Relaxed structures: amorphous SiO2/HfO2 with an oxide layer of 75% Ba and 25% Nd

Each slab has the added oxide between SiO2 below and HfO2 above. Learned potentials melted, quenched and relaxed it. DFT then relaxed only its middle, for up to 12 steps.

A slab (Ba6Hf24Nd2O105Si24), relaxed in r2SCAN:
161
Lattice="10.5 0 0 0 10.5 0 0 0 30" pbc="T T F"
O 4.816 9.271 5.425
O 5.303 1.534 5.551
O 2.946 6.941 5.648
O 7.318 10.379 5.636
O 1.127 8.597 5.739
O 5.71 4.229 5.852
Si 5.718 0.02 5.998
O 1.994 0.681 6.068
O 5.503 6.865 6.133
Si 4.252 7.87 6.14
O 0.053 6.23 6.215
Si 1.434 7.113 6.334
O 9.991 10.393 6.342
Si 5.011 2.874 6.433
O 3.381 3.003 6.399
O 7.854 5.862 6.351
O 0.699 2.908 6.508
Si 8.499 0.38 6.648
O 8.59 2.023 6.625
Si 6.28 5.552 6.639
Si 1.025 9.971 6.567
Si 2.096 2.129 6.824
Si 9.253 5.872 7.183
Si 9.8 2.844 7.355
O 5.594 0.103 7.622
O 3.852 8.416 7.607
O 9.397 4.352 7.721
O 5.571 2.79 7.978
O 1.685 7.072 7.953
O 1.512 9.627 8.097
O 8.112 10.235 8.091
O 6.005 5.307 8.24
O 2.183 1.842 8.429
O 9.069 6.907 8.446
Si 2.499 8.381 8.489
O 10.091 1.973 8.692
Si 6.66 10.375 8.803
Si 5.738 3.947 9.116
Si 0.986 1.625 9.515
O 6.579 9 9.668
O 6.085 0.92 9.941
O 4.447 4.458 9.938
Si 9.434 6.922 10.043
O 2.554 8.626 10.089
O 6.906 3.562 10.152
O 0.06 8.059 10.197
O 0.776 0.206 10.292
O 1.365 2.656 10.714
O 9.768 5.504 10.803
O 8.114 7.323 10.835
Si 1.117 9.146 10.786
Si 7.298 8.682 11.1
O 3.814 1.845 11.248
Si 5.192 0.952 11.311
Si 4.348 5.195 11.396
O 4.165 6.812 11.397
O 4.663 9.935 11.683
Si 2.616 2.823 11.757
Si 6.739 3.469 11.77
O 8.127 9.782 11.883
O 3.052 4.389 11.96
O 6.182 1.985 12.219
O 5.69 4.658 12.211
O 6.204 8.05 12.172
Si 4.605 8.292 12.157
Si 9.435 4.975 12.333
O 8.223 3.777 12.39
O 1.086 9.171 12.36
O 0.298 4.22 12.772
Ba 10.053 0.739 12.945
O 2.047 2.404 13.235
O 9.111 6.035 13.476
O 3.852 8.192 13.552
Si 1.137 3.597 14.046
Ba 1.266 7.214 14.135
Ba 7.806 8.116 14.225
O 2.058 4.633 14.813
O 0.096 2.74 14.93
O 5.743 9.839 14.966
O 10.324 10.126 15.252
Ba 8.298 3.699 15.536
O 5.612 6.749 15.522
Hf 4.577 8.345 15.518
O 2.624 8.416 16.008
O 7.825 1.168 16.097
O 4.771 1.95 16.417
Ba 2.04 1.499 16.483
Ba 4.181 4.682 16.516
Hf 5.988 0.503 16.591
O 0.183 7.262 16.648
O 8.045 8.757 16.706
Hf 9.247 10.389 16.783
O 8.821 5.208 17.434
O 5.054 9.171 17.44
Hf 8.938 7.177 17.67
Hf 1.65 8.151 17.699
O 10.141 1.26 17.968
O 2.327 3.643 18.029
O 2.837 6.567 18.136
O 2.364 10.067 18.295
O 10.111 9.07 18.425
O 6.559 0.435 18.638
O 6.095 4.343 18.647
O 7.165 7.443 18.995
Hf 5.881 9.054 19.194
Nd 9.804 4.411 19.416
O 9.702 6.698 19.465
O 4.001 1.929 19.728
Hf 9.938 0.987 19.937
Nd 6.352 2.371 19.936
Hf 2.691 3.436 19.855
Hf 6.29 5.823 19.907
Hf 2.813 0.327 20.03
O 8.656 2.439 20.009
O 4.818 7.382 19.987
O 1.57 7.879 19.973
O 1.278 2.026 20.11
Hf 2.997 6.554 20.116
Hf 10.123 8.391 20.343
O 1.43 4.958 20.531
O 4.568 9.949 20.547
O 8.611 9.902 20.531
O 4.347 4.822 20.563
O 7.922 4.935 20.652
O 0.924 10.1 20.692
O 2.885 0.992 22.238
O 6.381 0.988 22.24
O 9.886 0.987 22.244
O 2.887 6.242 22.246
O 6.383 6.238 22.249
O 9.882 6.238 22.249
O 2.88 3.715 22.441
O 6.381 3.714 22.44
O 9.886 3.711 22.44
O 2.881 8.966 22.444
O 6.384 8.961 22.439
O 9.882 8.962 22.435
Hf 1.133 4.826 22.733
Hf 4.632 4.828 22.734
Hf 8.135 4.828 22.731
Hf 1.131 10.078 22.725
Hf 4.634 10.076 22.726
Hf 8.132 10.077 22.725
Hf 2.882 2.239 23.826
Hf 6.381 2.24 23.824
Hf 9.883 2.241 23.827
Hf 2.882 7.492 23.83
Hf 6.384 7.49 23.831
Hf 9.883 7.494 23.828
O 1.14 0.946 24.199
O 4.634 0.946 24.198
O 8.126 0.949 24.196
O 1.139 6.198 24.202
O 4.633 6.195 24.208
O 8.135 6.198 24.204
O 1.131 3.386 24.259
O 4.628 3.386 24.254
O 8.134 3.388 24.251
O 1.128 8.639 24.253
O 4.634 8.635 24.252
O 8.134 8.639 24.252

A slab (Ba6Hf24Nd2O105Si24), relaxed in r2SCAN:
161
Lattice="10.5 0 0 0 10.5 0 0 0 29" pbc="T T F"
O 3.835 1.949 5.107
O 5.42 7.312 5.106
O 4.566 9.791 5.189
O 7.179 9.641 5.267
O 4.214 4.76 5.354
O 2.009 0.063 5.54
O 2.869 7.014 5.645
O 0.617 8.298 5.598
O 9.753 10.49 5.599
O 0.619 5.64 5.733
Si 5.799 8.831 5.672
Si 3.579 0.453 5.75
Si 4.319 6.324 5.849
O 7.817 1.751 5.956
Si 3.627 3.347 5.953
Si 8.202 0.136 6.079
O 2.006 3.444 6.131
Si 0.658 9.84 6.095
O 9.778 3.491 6.241
Si 1.352 7.005 6.193
Si 0.667 4.243 6.563
Si 8.435 2.931 6.941
O 3.978 0.544 7.328
O 4.425 3.103 7.349
O 5.976 8.555 7.265
O 7.401 4.099 7.464
O 4.625 6.351 7.452
O 0.725 9.852 7.704
O 8.092 10.269 7.674
O 1.272 7.04 7.827
Si 4.677 1.736 8.187
O 0.771 4.534 8.162
O 8.822 2.155 8.308
Si 5.634 7.336 8.278
O 6.238 1.427 8.511
Si 7.788 0.97 8.722
Si 7.829 5.112 8.748
O 6.863 6.361 8.728
O 9.29 5.849 8.754
Si 0.431 5.95 8.83
Si 1.02 9.711 9.277
O 3.843 1.933 9.555
O 4.971 8.059 9.552
O 2.575 9.363 9.606
O 0.496 0.657 9.815
O 0.11 8.589 10.05
O 7.473 4.301 10.118
O 8.224 0.684 10.248
O 0.953 5.866 10.351
Si 3.688 8.517 10.452
O 3.12 4.358 10.662
Si 9.777 0.97 10.84
Si 3.771 2.897 10.841
O 3.072 7.105 10.978
O 8.172 8.285 11.187
O 5.383 3.038 11.262
Si 2.306 5.68 11.257
Si 6.544 4.228 11.443
Si 9.668 8.668 11.402
O 9.92 2.317 11.621
O 4.234 9.282 11.753
O 3.067 2.008 11.99
O 5.712 5.455 11.97
O 9.895 10.232 11.952
Ba 5.992 0.77 12.473
Ba 6.283 7.706 12.611
O 10.379 7.77 12.62
O 7.487 3.691 12.684
O 2.215 5.6 12.846
Si 2.824 1.668 13.599
O 8.599 5.985 13.576
Ba 2.481 8.121 13.668
Nd 10.194 1.632 13.765
O 1.955 0.309 13.941
Si 9.455 7.347 13.916
Si 8.152 4.453 13.978
O 8.002 0.901 14.057
Ba 4.333 4.45 14.077
O 4.286 1.653 14.249
O 1.871 2.826 14.217
O 8.408 8.532 14.204
O 9.362 3.659 14.649
O 4.742 6.864 14.884
O 5.822 9.455 15.011
O 6.926 4.579 15.072
O 10.428 7.205 15.203
Hf 7.643 10.045 15.377
Ba 0.948 4.46 15.998
O 10.387 1.181 16.152
Hf 5.138 8.088 16.316
Nd 2.148 0.488 16.416
O 3.205 8.571 16.386
O 8.021 8.644 16.9
Hf 7.041 4.863 17.016
O 7.617 0.639 17.08
O 2.48 2.548 17.24
Hf 9.788 7.607 17.191
O 8.811 5.815 17.283
O 6.193 6.656 17.49
O 0.7 9.266 17.498
Hf 9.22 1.853 17.617
O 0.968 6.567 17.712
O 5.322 4.093 17.838
O 7.744 3.225 18.057
O 5.573 9.583 18.078
Hf 2.343 7.936 18.193
O 0.134 3.074 18.334
O 2.931 9.967 18.646
Hf 7.65 9.687 18.666
O 3.938 7.07 18.919
O 9.244 0.533 19.085
Hf 2.061 2.803 19.141
O 9.309 8.443 19.094
Hf 5.96 2.937 19.301
O 4.166 1.898 19.361
Hf 5.692 6.555 19.476
Hf 0.387 9.862 19.503
Ba 9.748 5.102 19.639
Hf 4.602 10.441 19.575
O 6.593 0.967 19.812
O 1.398 1.107 19.982
O 1.818 4.552 19.974
O 6.683 4.788 19.971
O 1.483 8.243 20.008
O 6.709 8.184 19.956
O 0.219 2.919 21.611
O 5.465 2.935 21.61
O 0.223 6.422 21.613
O 5.468 6.425 21.61
O 0.216 9.928 21.606
O 5.466 9.922 21.603
O 2.744 2.929 21.81
O 7.993 2.928 21.805
O 2.746 6.426 21.806
O 7.998 6.423 21.799
O 2.743 9.927 21.798
O 7.99 9.924 21.809
Hf 1.628 1.176 22.092
Hf 6.881 1.177 22.092
Hf 1.63 4.677 22.097
Hf 6.877 4.677 22.095
Hf 1.631 8.177 22.09
Hf 6.88 8.171 22.091
Hf 4.214 2.928 23.196
Hf 9.464 2.924 23.194
Hf 4.216 6.427 23.195
Hf 9.464 6.422 23.193
Hf 4.214 9.926 23.186
Hf 9.467 9.923 23.191
O 0.258 1.171 23.565
O 3.067 1.175 23.617
O 5.507 1.178 23.558
O 8.318 1.177 23.619
O 0.257 4.672 23.567
O 3.067 4.68 23.627
O 5.508 4.679 23.57
O 8.316 4.677 23.621
O 0.258 8.179 23.559
O 3.067 8.18 23.617
O 5.508 8.177 23.562
O 8.318 8.169 23.619

A slab (Ba6Hf24Nd2O105Si24), relaxed in r2SCAN:
161
Lattice="10.5 0 0 0 10.5 0 0 0 30" pbc="T T F"
O 3.696 0.195 5.419
O 1.957 2.213 5.457
O 0.95 10.071 5.506
O 6.264 9.827 5.619
O 7.103 7.134 5.793
O 8.821 9.131 5.802
Si 2.177 0.62 5.879
O 6.562 4.452 5.887
O 9.173 5.46 5.883
O 1.336 4.87 5.973
O 0.394 7.495 6.134
O 3.919 3.954 6.232
Si 7.304 8.705 6.247
Si 5.102 0.3 6.276
Si 2.313 3.588 6.323
Si 7.601 5.665 6.329
Si 10.387 9.056 6.29
O 5.554 1.892 6.395
Si 0.138 5.901 6.484
Si 5.445 3.518 6.689
O 2.238 0.575 7.488
O 10.259 9.547 7.833
O 4.855 10.169 7.76
O 2.057 3.175 7.871
O 6.982 8.707 7.861
O 7.612 5.646 7.952
O 0.058 5.784 8.098
O 5.776 3.847 8.279
Si 1.889 1.726 8.555
Si 5.565 8.991 8.625
O 4.657 7.613 8.665
O 2.519 5.976 8.903
O 0.335 1.472 8.951
Si 6.919 4.729 9.083
Si 10.296 10.442 9.161
Si 0.985 5.67 9.429
Si 3.507 7.022 9.611
O 2.808 1.703 9.847
O 5.576 9.685 10.041
O 8.963 0.239 10.066
O 7.652 3.682 10.114
O 2.747 8.322 10.13
O 6.489 5.876 10.196
O 0.507 6.996 10.31
O 0.677 9.663 10.263
O 0.927 4.472 10.494
Si 1.313 8.33 10.861
O 4.095 6.303 10.972
Si 5.638 6.518 11.391
Si 9.29 0.657 11.624
Si 5.228 9.575 11.603
Nd 2.059 2.62 11.678
Si 7.546 3.27 11.699
O 5.924 8.056 11.826
O 8.378 1.944 11.981
O 6.002 0.392 12.141
O 0.267 1.166 12.074
O 6.073 2.988 12.313
O 1.301 8.155 12.449
O 3.875 9.46 12.427
O 8.97 9.769 12.488
O 8.155 4.542 12.611
Ba 0.198 5.882 12.74
O 5.865 5.809 12.86
Si 5.367 1.64 12.977
O 3.799 1.859 12.988
O 8.153 7.13 13
O 2.192 4.354 13.427
Si 7.387 5.732 13.472
Si 8.43 8.675 13.577
Ba 0.896 10.11 14.052
Ba 4.261 7.914 14.192
O 7.03 9.307 14.198
O 5.971 1.324 14.511
O 9.496 8.451 14.741
Si 7.13 0.28 15.043
Si 2.448 4.505 14.981
O 8.593 0.976 15.078
O 7.387 5.55 15.051
O 3.506 5.681 15.513
O 1.102 5.121 15.707
O 2.921 3.153 15.804
O 1.817 8.233 16.053
O 1.02 0.594 16.56
O 6.929 10.256 16.563
Ba 5.535 4.244 16.744
Ba 9.291 4.546 16.868
Hf 2.127 6.448 17.038
Ba 8.132 7.92 16.965
Hf 2.167 2.12 17.315
Nd 8.801 0.91 17.406
Hf 1.637 9.479 17.646
O 7.526 2.806 17.896
O 3.097 0.432 18.046
O 0.535 2.921 17.994
O 7.219 5.765 18.02
O 0.447 6.311 18.114
O 3.091 8.003 18.135
O 3.337 5.46 18.431
O 10.292 9.066 18.374
O 3.39 2.758 18.951
O 7.138 0.601 19.154
O 10.188 0.913 19.333
O 6.774 8.079 19.251
O 9.39 4.375 19.533
Hf 6.919 2.544 19.779
O 5.706 4.278 19.842
Hf 6.872 6.175 19.876
Hf 3.431 0.817 20.044
Hf 0.043 2.795 20.014
O 2.004 9.613 19.961
Hf 3.534 4.466 20.053
Hf 0.046 5.894 20.056
Hf 3.413 8.02 20.061
O 1.466 4.355 20.345
O 4.641 9.597 20.282
Hf 10.409 9.785 20.321
Hf 6.751 9.679 20.38
O 8.732 6.694 20.629
O 4.931 6.756 20.629
O 1.722 1.697 20.734
O 5.189 1.711 20.669
O 1.681 7.081 20.68
O 8.624 2.259 20.759
O 8.634 9.347 20.873
O 3.397 0.35 22.289
O 6.902 0.35 22.289
O 10.4 0.349 22.29
O 3.405 5.601 22.289
O 6.906 5.6 22.286
O 10.402 5.599 22.288
O 3.406 2.877 22.489
O 6.907 2.878 22.486
O 10.405 2.878 22.488
O 3.405 8.129 22.484
O 6.903 8.128 22.481
O 10.405 8.127 22.484
Hf 1.654 1.766 22.775
Hf 5.157 1.767 22.774
Hf 8.655 1.765 22.775
Hf 1.655 7.016 22.771
Hf 5.154 7.016 22.769
Hf 8.654 7.016 22.768
Hf 3.406 4.351 23.876
Hf 6.907 4.355 23.874
Hf 10.405 4.351 23.875
Hf 3.403 9.603 23.874
Hf 6.903 9.6 23.873
Hf 10.403 9.602 23.874
O 1.652 0.397 24.248
O 5.151 0.398 24.246
O 1.655 5.647 24.244
O 5.157 5.648 24.243
O 8.654 5.651 24.247
O 8.653 0.398 24.25
O 1.654 3.205 24.303
O 5.158 3.208 24.3
O 8.656 3.209 24.3
O 1.653 8.456 24.296
O 5.154 8.456 24.297
O 8.652 8.457 24.293

A slab (Ba6Hf24Nd2O105Si24), relaxed in r2SCAN:
161
Lattice="10.5 0 0 0 10.5 0 0 0 30" pbc="T T F"
O 8.274 3.358 5.389
O 6.327 1.685 5.47
O 5.627 4.313 5.704
O 10.084 5.055 5.798
O 4.597 10.316 5.83
O 1.891 0.118 5.929
Si 6.782 3.162 5.961
O 0.167 2.249 6.103
Si 9.652 3.538 6.245
O 9.786 10.264 6.23
O 1.067 7.062 6.251
O 9.02 7.674 6.27
O 7.184 9.766 6.332
Si 5.993 0.391 6.398
O 3.303 5.57 6.545
O 3.271 8.268 6.47
Si 0.534 0.724 6.632
Si 10.114 6.482 6.608
Si 3.222 9.884 6.55
Si 8.67 9.215 6.761
Si 4.653 4.762 6.97
Si 2.508 6.942 6.962
O 6.888 3.154 7.589
O 4.352 3.371 7.806
O 9.363 3.619 7.828
O 5.704 0.952 7.922
O 5.41 5.811 7.936
O 3.261 10.345 8.102
O 9.987 6.098 8.2
O 0.81 0.624 8.262
Si 5.638 2.513 8.395
O 8.748 9.251 8.382
O 2.224 7.022 8.555
Si 9.175 4.836 8.867
O 6.569 7.898 8.88
O 7.698 5.417 9.131
Si 6.348 6.304 9.136
Si 2.168 0.381 9.152
Si 7.696 8.933 9.565
O 2.558 1.771 9.86
O 6.126 2.356 9.931
Si 2.597 7.101 10.126
O 7.097 10.33 10.101
O 1.591 9.834 10.203
O 9.646 4.329 10.324
O 3.781 8.206 10.447
O 5.623 5.729 10.483
O 3.042 5.646 10.653
Si 7.065 1.317 10.771
O 8.5 2.007 10.848
O 8.39 8.183 10.86
O 4.153 3.335 10.96
O 4.132 0.42 11.109
O 1.306 7.485 11.056
Si 4.358 4.901 11.183
Si 3.344 1.919 11.294
Si 9.674 3.028 11.402
Si 1.294 9.044 11.541
O 0.555 2.315 11.602
Si 3.99 9.381 11.588
O 6.479 1.073 12.295
Ba 7.719 5.532 12.3
O 5.408 9.057 12.306
O 10.406 9.404 12.251
Si 9.004 8.56 12.371
O 2.602 9.281 12.505
O 4.772 5.058 12.727
O 2.95 2.011 12.833
O 9.27 3.681 12.838
O 7.932 9.56 13.07
Si 6.404 10.114 13.065
O 9.278 7.264 13.231
Nd 0.91 2.78 13.886
Si 4.802 5.955 14.11
O 3.739 7.153 14.158
O 6.282 6.56 14.315
O 5.892 10.263 14.572
Ba 5.001 2.324 14.836
Ba 1.122 7.382 14.754
O 10.374 1.475 15.226
O 1.425 4.82 15.228
O 4.542 4.86 15.268
Nd 4.994 8.38 15.788
Ba 8.379 0.116 15.969
Ba 8.138 5.782 16.241
O 6.946 2.556 16.351
O 3.184 2.816 16.462
Hf 2.909 4.8 16.494
O 10.117 7.443 16.721
O 6.935 7.99 16.664
O 3.296 6.898 16.986
Ba 0.017 2.526 17.611
O 1.964 1.06 18.243
O 8.382 1.306 18.229
O 4.976 9.165 18.217
O 5.108 1.351 18.258
Hf 6.85 2.607 18.297
O 4.996 3.971 18.334
O 8.391 4.101 18.259
O 2.013 4.193 18.254
O 8.635 9.3 18.427
Hf 3.419 2.402 18.578
Hf 10.197 7.945 18.631
O 1.622 8.759 18.57
Hf 6.863 8.139 18.672
Hf 3.467 7.838 18.84
O 8.272 6.762 19.014
O 5.443 6.769 19.12
O 0.133 6.201 19.524
Hf 1.613 10.463 19.917
Hf 5.139 0.119 19.977
Hf 8.655 0.207 19.965
O 10.434 1.081 19.976
Hf 8.748 5.035 19.95
Hf 4.975 5.051 19.993
O 3.132 6.273 20.007
Hf 1.588 4.959 20.057
O 6.817 1.28 20.174
O 3.41 1.132 20.254
O 3.356 3.747 20.439
O 6.848 4.202 20.395
O 6.784 9.187 20.41
O 10.36 3.867 20.466
O 3.456 9.106 20.452
O 10.31 9.086 20.451
O 1.605 5.054 22.115
O 5.107 5.058 22.116
O 8.598 5.059 22.117
O 1.605 10.303 22.11
O 5.106 10.306 22.112
O 8.597 10.307 22.112
O 1.609 2.528 22.306
O 5.11 2.53 22.312
O 8.608 2.531 22.309
O 1.608 7.777 22.308
O 5.108 7.779 22.312
O 8.607 7.78 22.31
Hf 3.359 3.643 22.597
Hf 6.858 3.648 22.601
Hf 10.359 3.643 22.598
Hf 3.36 8.892 22.595
Hf 6.857 8.897 22.598
Hf 10.358 8.891 22.594
Hf 1.608 1.056 23.693
Hf 5.109 1.057 23.697
Hf 8.607 1.058 23.696
Hf 1.608 6.306 23.698
Hf 5.109 6.307 23.701
Hf 8.607 6.308 23.701
O 3.358 2.202 24.123
O 6.859 2.205 24.124
O 10.36 2.203 24.122
O 3.358 5.012 24.071
O 6.856 5.014 24.079
O 10.357 5.012 24.069
O 3.357 7.454 24.125
O 6.859 7.456 24.126
O 10.359 7.454 24.123
O 3.357 10.261 24.066
O 6.856 10.263 24.073
O 10.356 10.262 24.063

A slab (Ba6Hf24Nd2O105Si24), relaxed in r2SCAN:
161
Lattice="10.5 0 0 0 10.5 0 0 0 30" pbc="T T F"
O 10.432 10.447 5.22
O 2.629 0.649 5.321
O 0.204 5.222 5.318
O 7.85 9.579 5.343
O 2.8 4.302 5.438
O 0.784 2.546 5.499
O 5.471 4.987 5.55
O 8.093 5.905 5.509
O 6.049 7.687 5.703
O 9.876 7.841 5.672
O 5.212 10.276 5.717
Si 1.084 0.961 5.802
Si 1.238 4.073 5.899
Si 9.383 9.387 5.913
O 4.524 2.376 6.034
Si 6.55 6.152 6.016
Si 9.622 6.257 6.019
Si 4.257 4.004 6.133
Si 6.425 9.243 6.101
Si 4.026 0.804 6.19
O 1.032 0.646 7.389
O 1.184 4.244 7.511
O 9.28 9.691 7.518
O 6.723 6.075 7.611
O 9.85 6.064 7.637
O 3.598 0.367 7.723
O 4.113 4.438 7.691
O 6.734 9.429 7.703
Si 2.177 0.593 8.512
Si 0.467 5.274 8.531
Si 8.024 10.09 8.467
O 7.815 1.216 8.557
O 5.628 2.714 8.837
O 8.481 7.536 8.924
Si 4.672 4.014 9.127
O 9.903 4.062 9.12
Si 7.205 6.583 9.06
O 2.001 1.92 9.395
O 2.252 9.859 9.521
Si 6.817 1.937 9.645
O 0.197 8.487 9.82
O 5.288 5.25 9.918
O 7.746 5.333 9.919
O 1.089 5.712 9.959
O 6.181 7.473 9.986
O 8.297 9.691 10.03
O 3.531 3.715 10.192
Si 8.773 4.177 10.234
Si 9.166 8.252 10.209
O 7.861 2.85 10.517
Si 1.099 9.567 10.621
O 5.98 1.026 10.743
Si 2.532 2.607 10.729
Si 5.285 6.485 10.976
O 0.366 0.337 11.166
O 3.831 7.186 11.182
Si 0.711 4.994 11.437
O 1.443 3.49 11.54
O 9.613 4.532 11.606
O 8.988 7.633 11.646
O 3.452 1.675 11.722
O 4.372 9.69 11.691
Si 4.784 0.749 11.843
O 1.84 8.772 11.854
Si 3.406 8.423 12.157
O 6.005 6.317 12.372
Ba 6.966 8.845 12.398
O 1.135 5.89 12.663
Ba 9.607 1.552 12.862
O 5.481 0.856 13.308
O 3.428 8.162 13.719
O 7.372 2.629 13.995
Nd 0.835 7.837 14.014
Ba 2.749 4.27 14.106
Ba 7.831 5.417 14.086
O 9.401 9.404 14.153
O 0.832 2.533 14.287
Si 6.45 1.468 14.522
O 7.146 8.041 14.827
O 7.31 0.187 15.156
O 5.06 4.859 15.219
Si 8.227 9.165 15.234
O 9.88 6.743 15.398
O 2.081 6.406 15.561
O 5.438 1.885 15.746
O 1.85 0.256 15.883
Ba 4.691 7.3 15.898
Hf 0.845 1.943 16.105
O 2.828 2.88 16.515
O 0.06 4.066 16.567
O 9.281 1.801 16.7
Hf 5.577 3.761 16.663
O 7.367 4.55 16.652
Hf 0.6 6.138 16.812
O 8.632 9.248 16.799
Nd 3.735 0.558 17.025
Hf 7.843 0.489 17.528
Hf 8.884 3.675 17.591
O 6.021 10.066 17.83
O 1.02 7.863 17.945
O 1.379 1.739 18.237
O 7.015 2.312 18.169
O 4.468 4.608 18.156
O 5.773 7.259 18.299
Hf 2.717 3.396 18.443
O 1.69 5.103 18.432
O 9.491 5.608 18.445
O 3.576 9.473 18.696
O 4.176 1.985 18.91
O 9.101 0.313 19.082
Ba 8.979 8.098 19.278
O 9.594 3.178 19.448
Hf 2.084 8.354 19.51
Hf 5.34 8.841 19.452
Hf 0.138 1.375 19.752
Hf 0.263 4.931 19.847
Hf 5.27 5.814 19.765
Hf 5.851 2.055 19.89
O 3.74 7.184 19.899
O 6.085 3.922 20.208
O 6.497 0.076 20.311
O 1.556 3.276 20.28
O 1.212 10.159 20.287
O 0.891 6.851 20.367
O 6.743 7.091 20.531
O 5.047 8.894 21.684
O 10.447 1.529 21.914
O 10.489 4.988 21.908
O 5.051 5.567 21.872
O 2.465 8.628 22.05
O 5.277 1.662 22.107
O 2.542 5.166 22.109
O 10.45 8.581 22.061
O 2.482 1.51 22.195
Hf 1.642 3.374 22.337
Hf 6.468 10.323 22.343
O 7.737 4.867 22.399
Hf 1.435 6.828 22.355
Hf 1.353 10.324 22.419
Hf 6.678 6.693 22.526
O 7.713 8.719 22.57
O 7.788 1.234 22.995
Hf 6.589 3.172 23.485
Hf 3.952 8.601 23.464
Hf 9.316 5.052 23.583
Hf 4.071 5.302 23.618
Hf 9.374 8.394 23.621
Hf 4.004 1.415 23.716
Hf 9.549 1.715 23.716
O 3.228 3.379 23.787
O 0.312 3.378 23.862
O 0.122 6.804 23.925
O 5.3 7.131 23.9
O 5.247 10.138 23.912
O 8.182 6.744 24.044
O 2.808 6.919 23.953
O 2.697 10.261 24.026
O 10.22 10.289 24.069
O 8.399 3.324 24.425
O 5.76 4.657 24.404
O 5.529 2.105 24.724

A slab (Ba6Hf24Nd2O105Si24), relaxed in r2SCAN:
161
Lattice="10.5 0 0 0 10.5 0 0 0 30" pbc="T T F"
O 8.019 7.15 5.334
O 6.321 9.27 5.439
O 5.318 6.712 5.585
O 4.869 4.063 5.726
O 8.17 0.663 5.789
Si 6.573 7.713 5.912
O 5.598 1.404 5.961
O 0.346 6.641 5.981
O 3.066 2.214 6.139
Si 6.651 0.181 6.226
O 2.818 5.676 6.232
Si 4.449 5.534 6.326
O 0.367 1.914 6.377
Si 9.285 6.987 6.372
Si 4.62 2.615 6.459
O 8.524 3.012 6.558
Si 9.27 1.555 6.654
O 1.88 10.378 6.704
Si 1.857 1.486 6.936
Si 1.638 6.504 6.983
O 9.398 8.479 7.024
O 8.886 5.684 7.255
O 2.342 7.92 7.303
O 6.735 7.722 7.531
Si 8.494 4.187 7.671
O 6.513 10.289 7.824
O 4.791 5.529 7.921
Si 1.972 9.331 7.937
O 9.37 0.597 7.977
O 4.869 2.918 8.06
Si 9.541 9.507 8.28
O 7.057 4.287 8.371
O 1.124 5.967 8.449
O 2.27 1.735 8.524
Si 6.81 8.898 8.641
O 9.59 3.572 8.699
Si 5.484 4.293 8.716
O 0.569 9.319 8.774
O 3.149 9.835 8.929
Si 0.293 4.7 9.287
O 8.318 9.041 9.282
O 5.481 8.653 9.55
O 1.544 3.838 9.797
Si 1.915 2.251 10.026
Si 4.377 9.78 10.001
O 5.079 4.368 10.278
O 5.356 0.516 10.432
O 10.018 5.423 10.507
O 3.402 2.3 10.776
O 0.896 1.506 10.951
O 3.585 9.3 11.325
Si 4.417 3.36 11.411
O 8.359 3.742 11.833
Ba 4.142 6.678 11.786
O 6.492 7.327 11.779
Si 6.081 0.761 11.901
O 5.851 2.58 11.988
Si 9.566 4.885 12
O 7.607 0.58 12.103
Ba 10.178 10.23 12.416
O 3.73 4.133 12.596
O 8.811 6.166 12.718
Si 7.072 3.546 12.78
O 0.262 4.376 12.878
Si 7.215 6.516 12.899
Si 3.576 9.896 12.906
O 5.029 0.193 12.998
O 6.418 5.023 13.015
O 2.37 0.372 13.194
Nd 1.755 2.674 13.437
O 3.551 8.473 13.658
O 10.309 1.505 14.193
O 7.281 2.905 14.223
O 7.165 7.198 14.374
O 0.846 8.431 14.937
Hf 8.858 2.141 15.269
Hf 2.572 7.578 15.281
O 2.654 3.055 15.363
O 1.85 5.814 15.525
O 4.7 6.769 15.462
Ba 9.736 6.496 15.689
Si 6.203 7.294 15.713
Ba 4.791 4.101 15.754
O 8.3 0.531 16.214
O 9.699 3.502 16.331
O 6.466 8.673 16.451
O 6.901 6.06 16.61
Ba 0.744 10.287 16.873
Nd 1.386 3.973 17.104
O 2.857 8.321 17.087
O 9.232 8.352 17.702
Hf 7.616 9.862 17.682
O 1.957 1.911 17.907
Si 6.723 5.865 18.231
O 3.063 5.312 18.432
O 0.328 5.785 18.353
O 5.882 4.519 18.48
Hf 3.541 7.23 18.545
O 6.008 0.3 18.59
O 8.914 0.454 18.808
O 5.679 7.064 18.754
O 8.172 5.855 18.889
O 1.781 10.229 19.184
Hf 9.725 7.128 19.28
O 1.88 7.354 19.669
Hf 2.057 1.697 19.809
O 1.063 3.465 19.837
O 3.918 2.734 19.967
O 7.676 8.541 19.96
Hf 5.425 1.154 20.243
Ba 8.944 3.467 20.237
Hf 1.693 5.301 20.209
O 4.085 8.413 20.224
Hf 5.128 4.319 20.41
O 10.414 8.664 20.522
O 6.438 2.861 20.565
Hf 9.014 10.129 20.567
Hf 5.965 7.844 20.701
Hf 2.029 9.112 20.671
O 3.484 0.455 21.006
O 0.121 0.852 21.038
O 3.58 5.615 21.034
O 10.442 5.882 20.992
O 6.539 5.964 21.002
O 7.092 0.399 21.105
O 1.79 4.48 22.673
O 5.285 4.482 22.676
O 8.794 4.484 22.675
O 1.785 9.731 22.668
O 5.295 9.732 22.669
O 8.789 9.734 22.668
O 1.794 1.76 22.856
O 5.288 1.76 22.861
O 8.791 1.759 22.861
O 1.791 7.006 22.866
O 5.29 7.008 22.863
O 8.788 7.009 22.864
Hf 0.041 0.64 23.148
Hf 3.54 0.642 23.147
Hf 7.039 0.643 23.149
Hf 0.039 5.89 23.158
Hf 3.54 5.889 23.158
Hf 7.039 5.892 23.155
Hf 1.792 3.224 24.254
Hf 5.289 3.225 24.256
Hf 8.793 3.225 24.255
Hf 1.79 8.475 24.253
Hf 5.291 8.477 24.252
Hf 8.79 8.48 24.253
O 0.044 4.518 24.632
O 3.535 4.516 24.632
O 7.04 4.519 24.626
O 0.039 9.77 24.623
O 3.537 9.766 24.615
O 7.042 9.772 24.624
O 0.043 2.075 24.675
O 3.539 2.072 24.681
O 7.039 2.078 24.677
O 0.038 7.328 24.681
O 3.542 7.326 24.684
O 7.038 7.329 24.681
